Relaxed crystal structures

Sc5Zr3N8 (R-3m), relaxed in PBEsol:
{"group": "R-3m", "cell": {"a": 6.361, "c": 15.575}, "sites": [["Sc", "3a", 0, 0, 0], ["Sc", "3b", 0, 0, 0.5], ["Sc", "9d", 0.5, 0, 0.5], ["Zr", "9e", 0.5, 0, 0], ["N", "6c", 0, 0, 0.2498], ["N", "18h", 0.1664, 0.8336, 0.5836]]}
